Relaxed structures: Fm-3m ThN(100) on Pnma BaCu2S2(100)

9 cells of ThN(100) on 3 of BaCu2S2(100), with [011] along [011]; the film is strained by +4.8% and −1.3% in the plane and −0.8% along its normal. The learned potential PET-MAD placed the film on the substrate, for up to three pairs of terminations. DFT then relaxed up to 6 Å on each side of the interface, with the rest of the substrate held and the rest of the film rigid, and the same atoms of each slab alone.

The strained slab of Fm-3m ThN(100) alone (45 N and 45 Th atoms), relaxed in r2SCAN+rVV10:
90
Lattice="4.003 10.3203 0 -12.0091 0 0 0 0 23.04" pbc="T T F"
Th -7.296 2.153 6.496
Th 1.015 3.237 6.458
N -5.133 3.273 6.465
Th -2.474 4.426 6.502
Th -6.052 5.554 6.489
Th 2.49 6.759 6.453
Th -1.167 7.883 6.498
N 1.513 8.98 6.545
Th -4.633 9.066 6.492
N -2.368 10.101 6.468
Th 3.726 10.16 6.462
N -9.914 0.977 6.598
Th -3.88 0.986 6.581
N -1.169 2.216 6.561
N -8.239 4.543 6.601
N -0.254 5.466 6.607
N -3.352 6.824 6.567
N -7.361 7.818 6.591
N -7.381 2.163 8.849
N 1.079 3.275 8.762
N -2.436 4.463 8.842
N -6.072 5.574 8.839
N 2.432 6.726 8.784
N -1.157 7.826 8.847
N -4.696 9.036 8.808
N 3.755 10.165 8.79
Th -9.794 1.002 9.048
N -3.771 0.988 8.955
Th -1.406 2.122 9.041
Th -4.89 3.282 9.025
Th -3.616 6.718 9.041
Th 1.273 9.014 9.027
Th -2.209 10.189 9.031
Th -8.495 4.428 9.052
Th -0.011 5.577 9.052
Th -7.11 7.885 9.051
N -9.81 0.993 11.524
Th -3.805 0.993 11.524
Th -7.363 2.14 11.524
N -1.359 2.14 11.524
N -4.917 3.286 11.524
Th 1.088 3.286 11.524
N -8.475 4.433 11.524
Th -2.471 4.433 11.524
Th -6.029 5.58 11.524
N -0.024 5.58 11.524
N -3.583 6.726 11.524
Th 2.422 6.726 11.524
N -7.141 7.873 11.524
Th -1.136 7.873 11.524
Th -4.695 9.02 11.524
N 1.31 9.02 11.524
N -2.248 10.167 11.524
Th 3.756 10.167 11.524
Th -9.803 0.993 14.002
Th -1.352 2.14 14.002
Th -4.91 3.286 14.002
Th -8.469 4.433 14.002
Th -0.018 5.58 14.002
Th -3.576 6.726 14.002
Th -7.134 7.873 14.002
Th 1.317 9.02 14.002
Th -2.242 10.167 14.002
N -3.803 0.993 14.15
N -7.361 2.14 14.15
N 1.089 3.286 14.15
N -2.469 4.433 14.15
N -6.027 5.58 14.15
N 2.424 6.726 14.15
N -1.134 7.873 14.15
N -4.693 9.02 14.15
N 3.758 10.167 14.15
N -9.801 0.995 16.428
N -1.35 2.142 16.428
N -4.908 3.289 16.428
N -8.466 4.436 16.428
N -0.016 5.582 16.428
N -3.574 6.729 16.428
N -7.132 7.876 16.428
N 1.319 9.022 16.428
N -2.24 10.169 16.428
Th -3.8 0.993 16.495
Th -7.358 2.14 16.495
Th 1.093 3.286 16.495
Th -2.466 4.433 16.495
Th -6.024 5.58 16.495
Th 2.427 6.726 16.495
Th -1.131 7.873 16.495
Th -4.689 9.02 16.495
Th 3.761 10.166 16.495
